Relaxed structures from a DFT study of HfHCl adsorbed on Hf/N-terminated HfN(100)

They can include metastable forms and reference structures, such as a clean host or a free molecule. Learned potentials proposed many of the starting structures, and made any amorphous part.

A slab (ClHHf41N40), relaxed in rev-vdW-DF2 with the first 40 atoms held:
83
Lattice="10.1277 0 0 0 10.1277 0 0 0 25" pbc="T T F"
N 0.01 0 6
Hf 5.074 0 6
N 3.048 1.013 6
Hf 8.112 1.013 6
Hf 1.023 2.026 6
N 6.087 2.026 6
Hf 4.061 3.038 6
N 9.125 3.038 6
N 2.035 4.051 6
Hf 7.099 4.051 6
Hf 0.01 5.064 6
N 5.074 5.064 6
Hf 3.048 6.077 6
N 8.112 6.077 6
N 1.023 7.089 6
Hf 6.087 7.089 6
N 4.061 8.102 6
Hf 9.125 8.102 6
Hf 2.035 9.115 6
N 7.099 9.115 6
Hf 0.01 0 8.265
N 5.074 0 8.265
Hf 3.048 1.013 8.265
N 8.112 1.013 8.265
N 1.023 2.026 8.265
Hf 6.087 2.026 8.265
N 4.061 3.038 8.265
Hf 9.125 3.038 8.265
Hf 2.035 4.051 8.265
N 7.099 4.051 8.265
N 0.01 5.064 8.265
Hf 5.074 5.064 8.265
N 3.048 6.077 8.265
Hf 8.112 6.077 8.265
Hf 1.023 7.089 8.265
N 6.087 7.089 8.265
Hf 4.061 8.102 8.265
N 9.125 8.102 8.265
N 2.035 9.115 8.265
Hf 7.099 9.115 8.265
Hf 5.101 0.01 10.524
Hf 0.999 2.02 10.521
N 6.089 2.022 10.546
Hf 4.077 3.032 10.525
Hf 7.104 4.024 10.526
Hf 0.003 5.051 10.522
Hf 3.051 6.074 10.521
Hf 6.096 7.1 10.52
Hf 9.119 8.125 10.522
Hf 2.018 9.123 10.525
N 0.009 0.002 10.556
N 3.049 1.012 10.559
Hf 8.115 1.011 10.63
N 9.121 3.037 10.566
N 2.038 4.045 10.558
N 5.08 5.066 10.555
N 8.113 6.075 10.563
N 1.018 7.088 10.558
N 4.058 8.109 10.559
N 7.102 9.117 10.567
Hf 3.045 1.011 12.698
Hf 2.051 4.059 12.702
Hf 5.071 5.075 12.7
Hf 8.113 6.072 12.706
Hf 1.028 7.081 12.702
Hf 4.051 8.095 12.701
N 8.101 1.018 12.803
N 1.056 2.041 12.792
Hf 6.042 2.05 12.816
N 4.047 3.045 12.841
Hf 9.163 3.082 12.812
N 7.091 4.088 12.796
N 3.049 6.077 12.846
N 9.135 8.068 12.793
N 2.065 9.101 12.818
Hf 7.083 9.06 12.811
Hf 0.049 10.107 12.815
N 5.038 10.109 12.793
N 0.018 5.074 12.859
N 6.084 7.077 12.858
H 6.328 1.901 14.823
Hf 8.1 1.02 14.864
Cl 0.115 10.091 15.5

A slab (ClHHf41N40), relaxed in rev-vdW-DF2 with the first 40 atoms held:
83
Lattice="10.1277 0 0 0 10.1277 0 0 0 25" pbc="T T F"
N 0.01 0 6
Hf 5.074 0 6
N 3.048 1.013 6
Hf 8.112 1.013 6
Hf 1.023 2.026 6
N 6.087 2.026 6
Hf 4.061 3.038 6
N 9.125 3.038 6
N 2.035 4.051 6
Hf 7.099 4.051 6
Hf 0.01 5.064 6
N 5.074 5.064 6
Hf 3.048 6.077 6
N 8.112 6.077 6
N 1.023 7.089 6
Hf 6.087 7.089 6
N 4.061 8.102 6
Hf 9.125 8.102 6
Hf 2.035 9.115 6
N 7.099 9.115 6
Hf 0.01 0 8.265
N 5.074 0 8.265
Hf 3.048 1.013 8.265
N 8.112 1.013 8.265
N 1.023 2.026 8.265
Hf 6.087 2.026 8.265
N 4.061 3.038 8.265
Hf 9.125 3.038 8.265
Hf 2.035 4.051 8.265
N 7.099 4.051 8.265
N 0.01 5.064 8.265
Hf 5.074 5.064 8.265
N 3.048 6.077 8.265
Hf 8.112 6.077 8.265
Hf 1.023 7.089 8.265
N 6.087 7.089 8.265
Hf 4.061 8.102 8.265
N 9.125 8.102 8.265
N 2.035 9.115 8.265
Hf 7.099 9.115 8.265
Hf 8.128 1.007 10.525
Hf 1.027 1.998 10.526
Hf 4.055 3.026 10.522
Hf 7.102 4.049 10.521
Hf 0.019 5.075 10.52
Hf 3.042 6.099 10.522
Hf 6.069 7.098 10.524
Hf 9.152 8.112 10.524
N 0.012 10.124 10.546
Hf 5.05 10.122 10.521
N 3.044 1.011 10.566
N 6.089 2.019 10.558
N 9.132 3.04 10.554
N 2.037 4.05 10.562
N 5.069 5.062 10.557
N 8.11 6.084 10.559
N 1.026 7.091 10.567
N 4.061 8.104 10.556
Hf 2.039 9.113 10.63
N 7.1 9.115 10.558
Hf 6.103 2.034 12.702
Hf 9.122 3.05 12.7
Hf 2.037 4.046 12.706
Hf 5.079 5.055 12.702
Hf 8.102 6.07 12.702
Hf 7.096 9.113 12.698
N 5.107 0.015 12.792
Hf 10.093 0.025 12.816
N 8.098 1.019 12.841
Hf 3.087 1.056 12.811
N 1.015 2.062 12.796
N 7.1 4.052 12.845
N 3.058 6.042 12.793
Hf 1.007 7.035 12.811
N 6.116 7.075 12.818
Hf 4.1 8.081 12.815
N 9.089 8.084 12.793
N 2.024 9.12 12.802
N 4.069 3.049 12.859
N 0.007 5.051 12.858
H 0.253 10.005 14.822
Hf 2.024 9.123 14.863
Cl 4.161 8.056 15.498
